Relaxed surfaces of RbKAg2 (Cmcm)

Miller indices refer to the conventional cell with roughly a = 4.9 Å, b = 17.1 Å, c = 8.5 Å. A slab's termination, or an adsorbate's site, needn't be the most stable one. Unless it was free, the lattice is the bulk crystal's, which may come from another functional.

A (010) slab (8 Ag, 4 K and 4 Rb atoms), relaxed in r2SCAN+rVV10:
16
Lattice="4.7783 0 0 0 8.211 0 0 0 29.3565" pbc="T T F"
Rb 0 2.053 7.943
K 2.389 6.158 8.174
Ag 2.389 0.681 10.237
Ag 2.389 3.424 10.237
Ag 0 4.785 10.229
Ag 0 7.531 10.229
K 0 2.053 12.351
Rb 2.389 6.158 12.578
Rb 2.389 2.053 16.779
K 0 6.158 17.005
Ag 0 0.68 19.128
Ag 0 3.426 19.128
Ag 2.389 4.787 19.12
Ag 2.389 7.53 19.12
K 2.389 2.053 21.182
Rb 0 6.158 21.413

A (152) slab (20 Ag, 10 K and 10 Rb atoms), relaxed in r2SCAN+rVV10:
40
Lattice="12.2715 0 0 3.6335 12.0642 0 0 0 29.1845" pbc="T T F"
K 9.217 2.476 7.928
Rb 10.435 10.375 8.868
Ag 13.731 11.493 8.861
Ag 10.923 4.688 9.777
Ag 11.42 7.294 10.212
K 8.134 6.513 10.283
Ag 8.619 0.688 10.815
Rb 12.194 1.484 10.822
Ag 9.036 3.349 11.223
Rb 5.55 2.509 11.316
K 13.426 9.614 11.705
Ag 10.025 8.746 12.049
Ag 10.451 11.443 12.399
K 7.105 10.53 12.666
Ag 7.685 4.739 13.16
Rb 11.222 5.502 13.194
Ag 8.186 7.42 13.587
Rb 4.627 6.554 13.692
K 8.781 1.602 14.139
Ag 5.447 0.686 14.399
Ag 5.894 3.379 14.785
K 2.561 2.464 15.046
Rb 10.348 9.575 15.493
Ag 6.789 8.709 15.597
Rb 3.752 10.627 15.99
Ag 7.29 11.39 16.025
K 7.87 5.599 16.519
Ag 4.523 4.686 16.786
Ag 4.95 7.383 17.136
K 13.821 6.515 17.479
Rb 5.791 1.556 17.869
Ag 2.305 0.717 17.961
Rb 11.419 2.581 18.363
Ag 2.722 3.377 18.369
K 6.841 9.616 18.901
Ag 3.555 8.835 18.972
Ag 4.052 11.442 19.407
Ag 13.515 4.636 20.323
Rb 4.54 5.754 20.317
K 2.124 1.589 21.257

A (151) slab (16 Ag, 8 K and 8 Rb atoms), relaxed in r2SCAN+rVV10:
32
Lattice="9.5001 0 0 -3.4918 13.5669 0 0 0 27.4803" pbc="T T F"
Rb 0.656 6.511 8.081
K 5.379 6.644 8.298
Ag -1.712 8.759 9.156
Ag 2.999 8.783 9.188
Rb 7.774 2.895 10.658
Ag 7.766 6.473 10.736
Ag 3.011 6.483 10.751
K 3.008 3.051 10.851
K 0.632 8.887 11.497
Ag 0.637 5.388 11.596
Ag 5.388 5.378 11.573
Rb 5.414 9.065 11.631
Rb 1.907 13.161 13.239
Ag 0.642 3.201 13.303
Ag 5.391 3.187 13.282
K -2.813 13.315 13.44
K 7.733 5.542 14.041
Ag 3.02 2.104 14.199
Ag 7.769 2.09 14.178
Rb 3.012 5.697 14.242
Rb -0.494 9.793 15.85
Ag -0.468 13.48 15.907
Ag 4.283 13.469 15.885
K 4.288 9.971 15.984
K 5.403 2.239 16.629
Ag -2.846 12.385 16.744
Ag 1.908 12.375 16.729
Rb 0.638 2.395 16.822
Ag 1.921 10.075 18.292
Ag 6.632 10.098 18.324
K -0.46 12.213 19.182
Rb 4.264 12.346 19.4

A (150) slab (16 Ag, 8 K and 8 Rb atoms), relaxed in r2SCAN+rVV10:
32
Lattice="8.211 0 0 0 14.8378 0 0 0 29.2085" pbc="T T F"
K 6.158 11.223 8.025
Rb 2.053 9.067 9.168
Ag 0.705 12.25 9.693
Ag 3.401 12.25 9.693
K 6.158 7.179 10.79
Ag 4.787 10.336 11.049
Ag 7.529 10.336 11.049
Rb 6.158 13.731 11.432
Rb 2.053 5.058 12.043
Ag 0.675 8.392 12.42
Ag 3.431 8.392 12.42
K 2.053 11.578 12.748
K 6.158 3.292 13.697
Ag 4.778 6.454 13.875
Ag 7.539 6.454 13.875
Rb 6.158 9.788 14.331
Rb 2.053 1.203 14.878
Ag 0.672 4.537 15.334
Ag 3.433 4.537 15.334
K 2.053 7.699 15.511
K 6.158 14.25 16.46
Ag 4.78 2.599 16.789
Ag 7.536 2.599 16.789
Rb 6.158 5.933 17.165
Rb 2.053 12.098 17.776
Ag 0.682 0.655 18.159
Ag 3.424 0.655 18.159
K 2.053 3.812 18.419
Ag 4.81 13.578 19.515
Ag 7.506 13.578 19.515
Rb 6.158 1.924 20.041
K 2.053 14.605 21.183

A (130) slab (12 Ag, 6 K and 6 Rb atoms), relaxed in r2SCAN+rVV10:
24
Lattice="8.211 0 0 0 11.3504 0 0 0 27.8205" pbc="T T F"
K 6.158 6.45 7.986
Ag 0.704 7.891 9.304
Ag 3.402 7.891 9.304
Rb 2.053 4.666 9.664
Rb 6.158 9.808 10.6
Ag 4.792 6.436 11.141
Ag 7.525 6.436 11.141
K 6.158 3.311 11.685
K 2.053 8.091 12.435
Ag 0.675 4.938 12.977
Ag 3.431 4.938 12.977
Rb 2.053 1.583 13.348
Rb 6.158 6.75 14.473
Ag 4.78 3.395 14.843
Ag 7.536 3.395 14.843
K 6.158 0.243 15.385
K 2.053 5.022 16.136
Ag 0.686 1.897 16.68
Ag 3.419 1.897 16.68
Rb 2.053 9.876 17.221
Rb 6.158 3.668 18.156
Ag 4.809 0.442 18.516
Ag 7.507 0.442 18.516
K 2.053 1.883 19.834

A (131) slab (16 Ag, 8 K and 8 Rb atoms), relaxed in r2SCAN+rVV10:
32
Lattice="9.5001 0 0 3.605 10.7627 0 0 0 28.7111" pbc="T T F"
Rb 7.764 0.265 7.844
K 2.992 0.488 8.01
Ag 5.407 2.739 8.262
Ag 10.096 2.763 8.286
Ag 0.624 0.99 10.415
Ag 5.38 0.99 10.41
K 7.736 3.543 10.509
Rb 3.018 3.752 10.589
Rb 8.984 8.271 11.324
Ag 3.004 0.178 11.52
Ag 7.75 0.174 11.528
K 4.246 8.466 11.468
Ag 6.597 9.346 13.775
Ag 11.347 9.332 13.771
K 5.371 1.075 13.854
Rb 0.623 1.259 13.984
Rb 6.587 5.872 14.727
K 11.339 6.057 14.857
Ag 4.218 8.548 14.936
Ag 8.968 8.562 14.94
Ag 4.206 6.953 17.191
Ag 8.96 6.957 17.183
K 6.569 9.428 17.243
Rb 11.331 9.623 17.387
Rb 4.192 3.379 18.122
K 8.974 3.588 18.202
Ag 6.586 6.141 18.296
Ag 11.33 6.142 18.301
Ag 1.803 4.392 20.449
Ag 6.614 4.368 20.425
K 4.218 6.643 20.701
Rb 8.947 6.866 20.867

A (151) slab (16 Ag, 8 K and 8 Rb atoms), relaxed in r2SCAN+rVV10 with the first 16 atoms held:
32
Lattice="9.5001 0 0 -3.4918 13.5669 0 0 0 24.8465" pbc="T T F"
Ag 0.644 3.165 10.629
Ag 5.394 3.176 10.642
Rb 1.887 13.131 10.652
K -2.863 13.276 10.822
K 7.782 5.582 11.346
Ag 3.017 2.114 11.525
Ag 7.767 2.125 11.538
Rb 3.032 5.727 11.515
Ag 2.991 0.033 13.321
Ag 7.741 0.022 13.308
Rb -0.516 9.988 13.331
K 4.234 10.133 13.501
K 5.379 2.439 14.025
Rb 0.629 2.584 14.195
Ag -2.878 12.538 14.204
Ag 1.872 12.549 14.217
Rb 7.782 2.834 7.936
K 3.017 2.94 8.14
Ag 3.028 6.321 8.128
Ag 7.776 6.332 8.149
K 0.652 8.68 8.365
Rb 5.402 8.877 8.383
Ag 0.654 5.273 8.889
Ag 5.4 5.267 8.877
Ag 1.862 10.442 15.957
Ag 6.616 10.448 15.97
Rb 6.615 6.838 16.463
K 1.865 7.035 16.481
Ag -0.512 9.393 16.719
Ag 4.241 9.383 16.698
K -0.5 12.775 16.707
Rb 4.234 12.881 16.91
